Relaxed point defects in La3Ag4Al4 (Immm)

Each is one defect in a periodic cell, named by the atoms that it adds and removes. Nearby atoms may have rearranged, and its site needn't be the most stable one. Unless it was free, the lattice is the bulk crystal's, which may come from another functional.

One La vacancy (Ag20Al20La14), relaxed in r2SCAN:
54
Lattice="-8.3654 4.6103 0 4.1827 9.2206 0 -23.0049 -2.3051 -13.4795" pbc="T T T"
La -27.136 2.121 -13.323
La -27.283 6.872 -13.14
Al -24.488 -0.118 -12.291
Al -21.39 -0.124 -12.271
Al -24.676 4.602 -12.204
Al -21.443 4.639 -12.164
Al -25.084 9.189 -12.092
Ag -24.822 2.266 -10.94
Ag -21.193 2.277 -10.893
Ag -20.951 6.93 -10.911
Ag -16.783 6.911 -10.864
Ag -16.675 2.261 -10.832
La -18.827 -0.037 -9.489
La -18.896 4.629 -9.516
La -14.588 4.579 -9.544
La -23.028 4.649 -9.356
La -18.801 9.182 -9.4
Al -12.543 6.889 -8.273
Al -16.723 11.513 -8.259
Al -16.781 2.309 -8.206
Al -12.542 2.307 -8.216
Al -16.718 6.881 -8.213
Ag -12.51 -0.012 -6.818
Ag -16.734 4.603 -6.825
Ag -12.573 4.614 -6.789
Ag -16.723 9.222 -6.821
Ag -12.55 9.181 -6.8
Ag -14.637 2.345 -6.679
Ag -10.464 2.303 -6.658
Ag -14.615 6.911 -6.69
Ag -10.454 6.922 -6.655
Ag -14.678 11.538 -6.661
Al -10.47 4.644 -5.267
Al -14.646 9.219 -5.263
Al -10.407 9.217 -5.274
Al -10.465 0.013 -5.221
Al -14.645 4.637 -5.207
La -8.387 2.344 -4.08
La -4.159 6.876 -4.123
La -8.292 6.897 -3.964
La -8.361 11.563 -3.991
La -12.6 6.947 -3.935
Ag -10.405 4.615 -2.616
Ag -6.236 4.595 -2.569
Ag -5.995 9.249 -2.586
Ag -10.513 9.264 -2.648
Ag -2.366 9.259 -2.54
Al -2.104 2.337 -1.387
Al -5.745 6.887 -1.316
Al -2.512 6.924 -1.275
Al -5.798 11.649 -1.208
Al -2.7 11.643 -1.189
La 0.095 4.654 -0.339
La -0.052 9.405 -0.156
